Relaxed surfaces of Ba2La2NaZn12 (I4/mmm)

Miller indices refer to the conventional cell with roughly a = 4.4 Å, c = 42.8 Å. A slab's termination, or an adsorbate's site, needn't be the most stable one. Unless it was free, the lattice is the bulk crystal's, which may come from another functional.

A (001) slab (2 Ba, 2 La, 1 Na and 12 Zn atoms), relaxed in r2SCAN with the first 9 atoms held:
17
Lattice="4.3641 0 0 0 4.3641 0 0 0 34.395" pbc="T T F"
Zn 2.182 0 13.489
Zn 0 2.182 13.489
Zn 2.182 2.182 14.8
La 0 0 16.068
Zn 2.182 2.182 17.278
Zn 2.182 0 18.597
Zn 0 2.182 18.597
Zn 0 0 19.916
La 2.182 2.182 21.126
Na 0 0 7.723
Ba 2.182 2.182 10.669
Zn 0 0 12.176
Zn 0 0 22.38
Zn 2.182 0 23.687
Zn 0 2.182 23.687
Zn 2.182 2.182 25.026
Ba 0 0 26.42

A (112) slab (8 Ba, 8 La, 4 Na and 48 Zn atoms), relaxed in r2SCAN with the first 24 atoms held:
68
Lattice="6.1718 0 0 0 21.6153 0 0 0 27.8991" pbc="T T F"
Zn 3.086 11.012 11.94
La 0 12.209 12.113
Zn 3.086 13.464 12.294
Zn 1.543 4.43 12.55
Zn 4.629 4.43 12.55
Zn 0 16.056 12.668
Ba 3.086 17.523 12.88
Zn 1.543 9.486 13.279
Zn 4.629 9.486 13.279
Na 0 20.294 13.279
Ba 3.086 1.449 13.679
Zn 0 2.916 13.891
Zn 1.543 14.542 14.009
Zn 4.629 14.542 14.009
Zn 3.086 5.508 14.264
La 0 6.763 14.445
Zn 3.086 7.96 14.618
Zn 0 10.571 14.995
La 3.086 11.768 15.167
Zn 0 13.024 15.349
Zn 1.543 3.989 15.604
Zn 4.629 3.989 15.604
Zn 3.086 15.615 15.722
Ba 0 17.083 15.934
Zn 3.086 6.616 8.249
La 0 7.953 8.346
Zn 1.767 15.154 8.26
Zn 4.405 15.154 8.26
Zn 3.086 9.058 8.431
Zn 0 11.24 8.978
La 3.086 12.338 9.044
Zn 0 13.701 9.194
Zn 1.341 5.166 9.289
Zn 4.83 5.166 9.289
Ba 0 17.877 9.603
Zn 3.086 16.677 9.737
Zn 1.598 9.843 10.322
Zn 4.574 9.843 10.322
Na 3.086 20.642 10.252
Ba 0 2.203 10.413
Zn 3.086 3.733 10.622
Zn 1.528 14.936 10.944
Zn 4.643 14.936 10.944
Zn 0 5.946 11.275
La 3.086 7.154 11.433
Zn 0 8.366 11.573
Zn 1.572 9.093 16.325
Zn 4.6 9.093 16.325
Ba 0 0.915 16.727
Na 3.086 19.784 16.665
Zn 3.086 2.205 16.781
Zn 1.595 14.094 16.968
Zn 4.577 14.094 16.968
Zn 0 4.983 17.398
La 3.086 6.37 17.483
Zn 0 7.408 17.486
Zn 3.086 10.229 18.109
La 0 11.593 18.186
Zn 1.811 3.602 18.422
Zn 4.361 3.602 18.422
Zn 3.086 12.671 18.405
Zn 0 14.956 18.658
Zn 1.312 8.821 19.07
Zn 4.86 8.821 19.07
Ba 3.086 16.104 19.194
Na 0 19.18 19.422
Zn 0 2.447 19.612
Ba 3.086 0.89 19.994

A (101) slab (6 Ba, 6 La, 3 Na and 36 Zn atoms), relaxed in r2SCAN with the first 17 atoms held:
51
Lattice="4.3641 0 0 -2.1821 21.5049 0 0 0 28.2568" pbc="T T F"
Ba 0 2.342 12.242
Zn 2.182 5.117 12.525
Zn 0 6.422 12.658
Zn 0 8.887 12.909
Zn 2.182 10.199 13.043
La 0 12.714 13.3
Zn 2.182 15.281 13.561
Zn 0 16.581 13.694
Na 0 20.841 14.128
Zn 2.182 3.595 14.563
Zn 0 4.895 14.695
La 2.182 7.462 14.957
Zn 0 9.978 15.214
Zn 2.182 11.29 15.348
Zn 2.182 13.755 15.599
Zn 0 15.06 15.732
Ba 2.182 17.835 16.015
Ba 0 3.391 7.708
Zn 2.182 5.758 8.388
Zn 0 7.01 8.412
Zn 0 9.526 8.577
Zn 2.182 10.761 8.725
La 0 13.088 9.001
Zn 2.182 15.554 9.157
Zn 0 16.667 9.173
Na 0 21.5 9.518
Zn 2.182 3.982 10.204
Zn 0 5.317 10.418
La 2.182 7.99 10.627
Zn 0 10.48 10.966
Zn 2.182 11.747 11.028
Zn 2.182 14.17 11.25
Zn 0 15.418 11.442
Ba 2.182 18.186 11.479
Ba 0 1.991 16.778
Zn 2.182 4.758 16.815
Zn 0 6.007 17.006
Zn 0 8.43 17.228
Zn 2.182 9.696 17.291
La 0 12.186 17.63
Zn 2.182 14.859 17.839
Zn 0 16.194 18.053
Na 0 20.181 18.738
Zn 2.182 3.509 19.084
Zn 0 4.623 19.1
La 2.182 7.089 19.256
Zn 0 9.415 19.532
Zn 2.182 10.651 19.679
Zn 2.182 13.167 19.845
Zn 0 14.419 19.868
Ba 2.182 16.785 20.548

A (103) slab (6 Ba, 6 La, 3 Na and 36 Zn atoms), relaxed in r2SCAN with the first 23 atoms held:
51
Lattice="4.3641 0 0 -2.1821 22.373 0 0 0 29.987" pbc="T T F"
Ba 2.182 15.866 12.088
Zn 0 2.152 12.456
La 0 10.093 12.603
La 2.182 4.619 13.21
Zn 2.182 12.56 13.358
Zn 0 13.81 13.741
Ba 2.182 21.219 13.726
Zn 0 7.037 13.95
Zn 2.182 8.298 14.336
Zn 2.182 1.513 14.542
Zn 0 2.767 14.926
Na 0 17.904 14.993
Zn 2.182 10.667 15.061
Zn 0 11.921 15.445
Zn 0 5.137 15.651
Zn 2.182 6.398 16.037
Zn 0 21.998 16.246
Ba 2.182 14.589 16.261
Zn 0 0.875 16.629
La 0 8.816 16.777
La 2.182 3.342 17.383
Zn 2.182 11.283 17.531
Ba 2.182 19.942 17.899
Zn 0 4.158 8.042
Zn 2.182 3.068 8.167
La 2.182 6.211 9.09
Ba 0 0.6 9.362
Zn 0 8.36 9.86
Zn 2.182 9.543 10.134
Zn 2.182 2.829 10.607
Zn 0 4.104 10.65
Na 0 19.531 10.821
Zn 2.182 11.942 10.897
Zn 0 13.142 11.365
Zn 0 6.417 11.48
Zn 2.182 7.628 11.934
Zn 2.182 0.799 12.065
Zn 0 12.636 17.921
Zn 0 5.807 18.053
Zn 2.182 7.018 18.507
Zn 2.182 0.293 18.622
Zn 0 1.493 19.09
Na 0 16.277 19.166
Zn 2.182 9.33 19.337
Zn 0 10.606 19.38
Zn 0 3.891 19.853
Zn 2.182 5.074 20.127
Ba 2.182 12.835 20.625
La 0 7.223 20.897
Zn 0 10.366 21.82
Zn 2.182 9.277 21.945

A (215) slab (12 Ba, 12 La, 6 Na and 72 Zn atoms), relaxed in r2SCAN with the first 38 atoms held:
102
Lattice="9.7585 0 0 -4.8792 21.9433 0 0 0 27.1099" pbc="T T F"
Ba 7.807 4.031 11.452
Zn -0.976 12.165 11.599
Zn -2.928 16.084 11.706
Zn 5.855 6.968 11.783
Zn 3.903 10.879 11.892
Zn 0.976 5.693 12.074
Zn 0 18.854 12.075
Zn -2.928 13.668 12.257
Zn 3.903 8.463 12.443
Zn 4.879 17.58 12.365
Zn 1.952 12.382 12.55
Zn -0.976 7.185 12.734
Ba 2.928 20.516 12.697
La 0 15.064 12.939
Na 0.976 1.519 13.026
La 6.831 9.917 13.112
Zn -1.952 17.797 13.317
Ba 3.903 4.465 13.355
Zn 4.879 12.599 13.501
Zn 2.928 16.518 13.609
Zn 1.952 7.402 13.686
Zn 0 11.313 13.795
Zn 6.831 6.127 13.976
Zn -3.903 19.288 13.978
Zn 2.928 14.102 14.16
Zn 0 8.897 14.346
Zn 0.976 18.014 14.268
Zn -1.952 12.816 14.453
Zn 4.879 7.618 14.637
Ba -0.976 20.95 14.599
La 5.855 15.498 14.842
Na 6.831 1.953 14.929
La 2.928 10.351 15.015
Zn 3.903 18.231 15.22
Ba 0 4.899 15.258
Zn 0.976 13.033 15.404
Zn -0.976 16.952 15.511
Zn 7.807 7.835 15.589
Zn 4.259 6.301 8.238
Zn 1.946 9.781 8.341
Zn 5.358 15.285 8.251
Zn 8.549 5.044 8.396
Zn -2.212 16.893 8.386
Zn 4.855 12.794 8.602
Ba 0.818 18.968 8.633
Zn 2.068 7.366 8.669
Zn 3.224 16.64 8.92
Zn 6.6 6.421 9.105
Zn 0.227 11.454 9.063
Na 8.566 0.353 9.192
La -1.835 13.895 9.177
Ba 1.919 3.85 9.254
La 4.906 9.213 9.366
Zn 2.823 11.736 9.678
Zn 0.968 15.735 9.781
Zn 5.597 17.2 9.826
Zn -0.019 6.636 9.918
Zn -1.946 10.518 9.905
Zn 3.821 18.861 10.093
Zn 4.883 4.985 10.28
Zn 1.016 13.365 10.441
Zn 7.781 8.101 10.536
Zn -1.018 17.129 10.554
Zn 5.902 11.912 10.722
Ba -2.887 20.143 10.792
Na 4.979 1.252 10.854
Zn 3.041 6.683 10.937
La 3.901 14.562 11.115
La 0.97 9.406 11.308
Zn 2.045 17.447 11.415
Zn 5.879 11.876 15.775
Zn 1.97 19.821 15.859
Zn 2.953 6.671 16.004
Zn -1.001 14.536 16.017
Zn 5.854 9.425 16.129
Zn -3.062 18.337 16.087
Zn 3.731 13.178 16.306
Zn 0.855 8.006 16.492
Ba -4.762 21.469 16.548
La 1.916 15.99 16.688
La -1.031 10.688 16.969
Na 2.906 2.572 17.094
Zn 0.163 18.572 17.143
Ba 5.922 5.435 17.218
Zn 4.818 17.012 17.357
Zn 1.782 11.952 17.542
Zn -2.703 13.378 17.534
Zn 4.107 8.344 17.639
Zn -1.085 7.324 17.94
Zn 3.152 18.89 17.857
Zn -1.914 19.727 17.875
Zn 4.926 14.641 18.045
Zn 1.989 9.601 18.066
Zn 0.055 13.727 18.136
Zn 6.55 8.567 18.421
La -1.958 16.355 18.469
Ba 0.964 21.42 18.579
La 4.799 11.343 18.664
Zn -4.184 18.95 18.703
Na 8.97 3.094 18.819
Zn 2.598 13.847 18.882
Ba 1.894 6.523 19.224

A (118) slab (8 Ba, 8 La, 4 Na and 48 Zn atoms), relaxed in r2SCAN with the first 30 atoms held:
68
Lattice="6.1718 0 0 3.0859 24.6995 0 0 0 25.9585" pbc="T T F"
La 6.172 8.371 11.303
Zn 1.543 11.377 11.256
Zn 4.629 11.377 11.256
Ba 6.172 14.564 11.314
La 6.172 2.449 11.449
Zn 1.543 5.41 11.376
Zn 4.629 5.41 11.376
Ba 3.086 20.955 11.439
Zn 4.629 24.142 11.496
Zn 7.715 24.142 11.496
Zn 3.086 9.47 11.937
Zn 3.086 3.496 12.054
Zn 6.172 22.239 12.18
Na 3.086 16.989 12.713
Zn 6.172 11.738 13.246
Zn 6.172 5.781 13.372
Zn 3.086 24.507 13.488
Zn 1.543 9.835 13.929
Zn 4.629 9.835 13.929
Zn 1.543 3.868 14.049
Zn 4.629 3.868 14.049
La 3.086 6.829 13.976
Ba 3.086 13.022 13.987
La 3.086 0.906 14.122
Ba 6.172 19.413 14.111
Zn 4.629 22.6 14.169
Zn 7.715 22.6 14.169
Zn 6.172 7.928 14.61
Zn 6.172 1.954 14.726
Zn 3.086 20.697 14.852
Zn 6.172 14.211 8.065
Zn 6.172 8.614 8.293
Ba 3.086 15.811 8.317
Zn 6.172 2.738 8.387
La 3.086 9.79 8.711
Zn 1.799 12.675 8.747
Zn 4.373 12.675 8.747
Ba 6.172 22.664 8.715
Zn 1.746 1.02 8.842
Zn 4.426 1.02 8.842
La 3.086 3.95 8.813
Zn 1.729 6.849 8.769
Zn 4.443 6.849 8.769
Zn 6.172 10.973 9.179
Zn 6.172 5.049 9.323
Zn 3.086 23.965 9.463
Na 6.172 18.475 10.049
Zn 3.086 7.301 10.843
Zn 3.086 13.43 10.771
Zn 3.086 1.337 10.952
Na 6.172 15.375 15.706
Zn 3.086 9.936 15.978
Zn 3.086 4.132 16.098
Zn 6.172 22.932 16.243
La 6.172 5.231 16.623
Zn 1.375 8.147 16.694
Zn 4.797 8.147 16.694
Ba 6.172 11.218 16.717
La 3.086 24.127 16.749
Zn 1.383 2.345 16.776
Zn 4.789 2.345 16.776
Zn 4.401 21.25 16.872
Zn 7.943 21.25 16.872
Zn 3.086 6.395 17.084
Zn 3.086 0.555 17.166
Ba 3.086 18.086 17.16
Zn 6.172 19.629 17.391
Na 3.086 13.833 17.908

A (102) slab (10 Ba, 10 La, 5 Na and 60 Zn atoms), relaxed in r2SCAN with the first 37 atoms held:
85
Lattice="4.3641 0 0 0 43.669 0 0 0 27.5093" pbc="T T F"
Zn 0 10.045 11.617
Na 0 20.962 11.617
Zn 0 31.879 11.617
Zn 2.182 11.337 11.88
La 2.182 34.357 12.122
Ba 0 1.87 12.176
Zn 2.182 13.765 12.376
Zn 0 25.158 12.472
Zn 0 15.05 12.638
Zn 0 36.885 12.638
Zn 2.182 4.604 12.734
Zn 2.182 26.438 12.734
Zn 2.182 38.165 12.899
Zn 0 5.888 12.996
Ba 2.182 17.784 13.195
La 0 28.966 13.249
Zn 0 8.317 13.491
Zn 2.182 9.609 13.755
Zn 2.182 31.443 13.755
Na 2.182 42.361 13.755
Zn 0 32.736 14.018
La 0 12.086 14.26
Ba 2.182 23.269 14.314
Zn 0 35.164 14.514
Zn 2.182 2.887 14.61
Zn 2.182 14.614 14.776
Zn 2.182 36.449 14.776
Zn 0 4.167 14.872
Zn 0 26.002 14.872
Zn 0 15.895 15.037
Zn 2.182 27.287 15.134
Ba 0 39.182 15.333
La 2.182 6.695 15.387
Zn 2.182 29.715 15.629
Zn 0 9.173 15.893
Na 0 20.09 15.893
Zn 0 31.007 15.893
Ba 0 3.362 7.755
Zn 0 26.629 8.135
Zn 2.182 27.646 8.409
Zn 2.182 5.648 8.64
Zn 0 6.878 8.804
La 0 29.967 9.048
Zn 0 9.372 9.172
Na 2.182 43.559 9.356
Zn 2.182 10.596 9.478
Zn 2.182 32.297 9.514
Zn 0 33.541 9.676
Ba 2.182 24.469 9.878
La 0 12.925 10.071
Zn 0 35.993 10.226
Zn 2.182 3.714 10.313
Zn 2.182 15.45 10.531
Zn 0 16.614 10.61
Zn 2.182 37.194 10.574
Zn 0 5.01 10.661
Zn 0 26.97 10.693
Ba 0 39.795 10.795
Zn 2.182 28.234 10.855
La 2.182 7.633 11.118
Zn 2.182 30.611 11.385
Zn 2.182 10.441 16.124
La 2.182 33.419 16.391
Ba 0 1.257 16.715
Zn 2.182 12.818 16.655
Zn 0 14.082 16.817
Zn 0 36.042 16.849
Zn 2.182 3.858 16.936
Zn 0 24.438 16.9
Zn 2.182 25.602 16.978
Zn 2.182 37.339 17.197
Zn 0 5.059 17.283
La 0 28.127 17.439
Ba 2.182 16.583 17.632
Zn 0 7.511 17.834
Zn 2.182 8.756 17.996
Zn 2.182 30.456 18.031
Na 2.182 41.162 18.153
Zn 0 31.68 18.338
La 0 11.085 18.461
Zn 0 34.174 18.705
Zn 2.182 35.404 18.869
Zn 2.182 13.406 19.1
Zn 0 14.424 19.374
Ba 0 37.69 19.755

A (100) slab (10 Ba, 10 La, 5 Na and 60 Zn atoms), relaxed in r2SCAN with the first 17 atoms held:
85
Lattice="4.3641 0 0 0 42.7879 0 0 0 24.5282" pbc="T T F"
Ba 0 2.799 12.264
Zn 2.182 5.589 12.264
Zn 0 6.9 12.264
Zn 0 9.378 12.264
Zn 2.182 10.697 12.264
La 0 13.226 12.264
Zn 2.182 15.805 12.264
Zn 0 17.112 12.264
Na 0 21.394 12.264
Zn 0 25.676 12.264
Zn 2.182 26.982 12.264
La 0 29.562 12.264
Zn 2.182 32.091 12.264
Zn 0 33.41 12.264
Zn 0 35.888 12.264
Zn 2.182 37.199 12.264
Ba 0 39.989 12.264
Na 0 21.394 7.523
Ba 0 3.253 7.681
Ba 0 39.535 7.681
Zn 0 16.786 7.76
Zn 0 26.001 7.76
Zn 0 9.54 7.896
Zn 2.182 10.791 7.911
Zn 2.182 15.665 7.896
Zn 2.182 27.123 7.896
Zn 2.182 31.997 7.911
Zn 0 33.248 7.896
Zn 2.182 5.752 8.043
Zn 0 7.013 7.971
La 0 13.177 7.995
La 0 29.611 7.995
Zn 0 35.775 7.971
Zn 2.182 37.036 8.043
Na 2.182 0 9.741
Ba 2.182 18.502 9.936
Ba 2.182 24.286 9.936
Zn 2.182 4.238 10.076
La 2.182 8.235 10.08
Zn 2.182 12.024 10.105
Zn 2.182 14.46 10.089
Zn 2.182 28.328 10.089
Zn 2.182 30.764 10.105
La 2.182 34.553 10.08
Zn 2.182 38.55 10.076
Zn 0 5.569 10.152
Zn 0 10.756 10.174
Zn 0 15.744 10.152
Zn 0 27.044 10.152
Zn 0 32.032 10.174
Zn 0 37.219 10.152
Zn 0 5.569 14.376
La 2.182 8.235 14.449
Zn 0 10.756 14.354
Zn 2.182 12.024 14.424
Zn 2.182 14.46 14.439
Zn 0 15.744 14.376
Zn 0 27.044 14.376
Zn 2.182 28.328 14.439
Zn 2.182 30.764 14.424
Zn 0 32.032 14.354
La 2.182 34.553 14.449
Zn 0 37.219 14.376
Zn 2.182 4.238 14.452
Zn 2.182 38.55 14.452
Ba 2.182 18.502 14.592
Ba 2.182 24.286 14.592
Na 2.182 0 14.787
Zn 2.182 5.752 16.485
La 0 13.177 16.533
La 0 29.611 16.533
Zn 2.182 37.036 16.485
Zn 0 7.013 16.557
Zn 0 9.54 16.632
Zn 2.182 10.791 16.617
Zn 2.182 15.665 16.632
Zn 2.182 27.123 16.632
Zn 2.182 31.997 16.617
Zn 0 33.248 16.632
Zn 0 35.775 16.557
Ba 0 3.253 16.848
Zn 0 16.786 16.768
Zn 0 26.001 16.768
Ba 0 39.535 16.848
Na 0 21.394 17.005

A (105) slab (6 Ba, 6 La, 3 Na and 36 Zn atoms), relaxed in r2SCAN with the first 32 atoms held:
51
Lattice="4.3641 0 0 -2.1821 24.0153 0 0 0 31.3484" pbc="T T F"
Zn 0 2.407 12.159
Zn 2.182 22.055 12.381
Zn 2.182 7.955 12.54
Zn 2.182 3.581 12.758
Zn 0 9.124 13.135
Ba 2.182 18.578 13.058
La 2.182 0.338 13.554
Na 0 15.093 13.73
La 0 5.834 13.907
Zn 0 21.063 14.325
Ba 2.182 11.609 14.403
Zn 0 2.59 14.702
Zn 2.182 22.232 14.921
Zn 2.182 8.132 15.079
Zn 2.182 3.765 15.301
Zn 0 9.296 15.673
Zn 0 18.908 15.676
Zn 0 0.424 16.047
Zn 2.182 20.072 16.269
Zn 2.182 5.973 16.427
Zn 2.182 1.599 16.646
Ba 2.182 16.596 16.946
Zn 0 7.141 17.023
La 0 22.37 17.441
Na 0 13.111 17.618
La 0 3.851 17.795
Zn 0 19.081 18.213
Ba 2.182 9.626 18.29
Zn 0 0.607 18.59
Zn 2.182 20.249 18.809
Zn 2.182 6.15 18.967
Zn 2.182 1.782 19.189
Zn 0 23.469 7.994
Zn 0 0.404 8.488
Ba 2.182 21.008 9.091
La 2.182 2.453 9.747
Zn 0 23.133 10.564
Zn 0 4.546 10.873
Zn 0 0.268 11.017
Zn 2.182 5.728 11.356
Zn 0 20.858 11.744
Zn 0 7.342 19.588
Zn 2.182 22.479 20.001
Zn 2.182 3.943 20.31
Zn 0 23.664 20.482
Zn 0 5.108 20.796
Na 0 11.107 21.445
La 0 1.765 21.591
Ba 2.182 7.34 22.261
Zn 2.182 3.85 22.828
Zn 0 4.797 23.342

A (215) slab (12 Ba, 12 La, 6 Na and 72 Zn atoms), relaxed in r2SCAN with the first 38 atoms held:
102
Lattice="9.7585 0 0 -4.8792 21.9433 0 0 0 27.0703" pbc="T T F"
Zn 1.952 17.363 11.521
Ba 7.807 4.031 11.559
Zn -0.976 12.165 11.706
Zn -2.928 16.084 11.813
Zn 5.855 6.968 11.89
Zn 3.903 10.879 11.999
Zn 0.976 5.693 12.181
Zn 0 18.854 12.182
Zn -2.928 13.668 12.364
Zn 3.903 8.463 12.55
Zn 4.879 17.58 12.473
Zn 1.952 12.382 12.657
Zn -0.976 7.185 12.842
Ba 2.928 20.516 12.804
La 0 15.064 13.046
Na 0.976 1.519 13.133
La 6.831 9.917 13.219
Zn -1.952 17.797 13.424
Ba 3.903 4.465 13.462
Zn 4.879 12.599 13.609
Zn 2.928 16.518 13.716
Zn 1.952 7.402 13.793
Zn 0 11.313 13.902
Zn 6.831 6.127 14.084
Zn -3.903 19.288 14.085
Zn 2.928 14.102 14.267
Zn 0.976 18.014 14.375
Zn 0 8.897 14.453
Zn -1.952 12.816 14.56
Zn 4.879 7.618 14.744
Ba -0.976 20.95 14.707
La 5.855 15.498 14.949
Na 6.831 1.953 15.036
La 2.928 10.351 15.122
Zn 3.903 18.231 15.327
Ba 0 4.899 15.365
Zn 0.976 13.033 15.511
Zn -0.976 16.952 15.618
Zn -2.513 11.444 8.096
Zn 5.002 14.931 8.241
Zn 4.207 6.317 8.326
Zn 1.84 9.924 8.427
Zn 8.598 5.125 8.527
Zn 4.985 12.479 8.522
Zn -2.071 17.353 8.569
Zn 2.074 7.487 8.735
Ba 0.958 19.064 8.779
Zn -0.071 11.515 8.976
Zn 3.157 16.559 8.992
Zn 6.544 6.355 9.142
Na 8.604 0.539 9.314
Ba 1.935 3.847 9.32
La -1.892 14.22 9.324
La 4.892 9.206 9.423
Zn 2.876 11.76 9.746
Zn 5.591 16.885 9.707
Zn 0.994 15.646 9.858
Zn 0.104 6.63 10.032
Zn -1.939 10.336 10.259
Zn 3.865 18.598 10.319
Zn 4.846 5.012 10.395
Zn 0.969 13.256 10.492
Zn 7.801 7.936 10.609
Zn -0.891 17.09 10.715
Ba -2.922 20.005 10.809
Zn 5.921 11.922 10.852
Na 4.96 1.203 10.991
Zn 3.002 6.71 11.017
La 3.893 14.491 11.223
La 0.986 9.459 11.37
Zn 7.746 7.886 15.598
Zn 5.874 11.876 15.844
Zn 1.975 19.83 15.955
Zn 2.962 6.666 16.114
Zn -1.004 14.551 16.095
Zn 5.846 9.45 16.219
Zn -3.099 18.308 16.197
Zn 3.737 13.16 16.406
Zn 0.936 8.085 16.604
Ba -4.759 21.454 16.653
La 1.914 15.792 16.931
La -0.974 10.703 17.067
Na 2.898 2.598 17.207
Ba 5.914 5.445 17.321
Zn 0.242 18.497 17.287
Zn 4.753 16.981 17.459
Zn -2.696 13.334 17.606
Zn 4.087 8.393 17.721
Zn 1.848 12.266 17.811
Zn -1.079 7.35 17.917
Zn 3.077 18.81 17.946
Zn 4.964 14.594 17.997
Zn -1.882 19.666 17.953
Zn 2.03 9.804 18.153
Zn -0.184 13.636 18.266
Zn 6.549 8.578 18.477
La -2.017 16.34 18.557
La 4.84 11.373 18.723
Ba 0.956 21.399 18.688
Zn 5.54 18.921 18.752
Na 8.996 3.104 18.926
Ba 1.856 6.671 19.35

A (114) slab (8 Ba, 8 La, 4 Na and 48 Zn atoms), relaxed in r2SCAN with the first 26 atoms held:
68
Lattice="6.1718 0 0 3.0859 22.2664 0 0 0 27.3643" pbc="T T F"
La 6.172 5.282 11.647
Ba 3.086 16.156 11.572
Zn 3.086 6.445 11.982
Zn 4.629 13.048 12.281
Zn 7.715 13.048 12.281
Na 6.172 18.845 12.347
Zn 1.543 2.376 12.414
Zn 4.629 2.376 12.414
Zn 6.172 8.979 12.713
La 3.086 10.141 13.048
Ba 3.086 21.534 13.123
Zn 6.172 11.36 13.4
Zn 3.086 0.693 13.534
Zn 1.543 7.284 13.83
Zn 4.629 7.284 13.83
Zn 3.086 13.876 14.126
Zn 6.172 3.208 14.26
Ba 6.172 15.3 14.537
La 3.086 4.427 14.612
Zn 6.172 5.589 14.947
Zn 4.629 12.192 15.246
Zn 7.715 12.192 15.246
Na 3.086 17.99 15.312
Zn 1.543 1.52 15.379
Zn 4.629 1.52 15.379
Zn 3.086 8.124 15.678
Zn 1.757 8.708 8.174
Zn 4.414 8.708 8.174
Ba 6.172 16.709 8.36
Zn 3.086 15.111 8.494
Zn 6.172 4.673 8.626
La 3.086 5.895 8.709
Zn 6.172 7.15 8.945
Na 3.086 19.598 9.405
Zn 1.77 3.162 9.507
Zn 4.402 3.162 9.507
Zn 4.897 13.794 9.508
Zn 7.447 13.794 9.508
Zn 3.086 9.89 9.923
Ba 3.086 0.141 10.075
La 6.172 10.941 10.105
Zn 3.086 12.287 10.371
Zn 6.172 1.641 10.502
Zn 1.508 8.078 10.865
Zn 4.664 8.078 10.865
Zn 6.172 14.924 11.347
Zn 3.086 4.096 11.462
La 6.172 9.34 15.977
Ba 6.172 20.606 16.044
Zn 3.086 10.494 16.298
Zn 3.086 21.876 16.324
Zn 1.481 6.508 16.719
Zn 4.691 6.508 16.719
Zn 3.086 2.463 17.287
Zn 6.172 12.602 17.254
La 6.172 3.769 17.545
Ba 3.086 14.084 17.678
Zn 3.086 4.917 17.804
Zn 1.286 0.896 18.063
Zn 4.886 0.896 18.063
Na 6.172 17.146 18.295
Zn 1.748 11 18.382
Zn 4.424 11 18.382
Zn 6.172 7.014 18.687
La 3.086 8.108 18.928
Zn 6.172 21.825 19.089
Zn 6.172 9.408 19.198
Ba 3.086 20.231 19.277
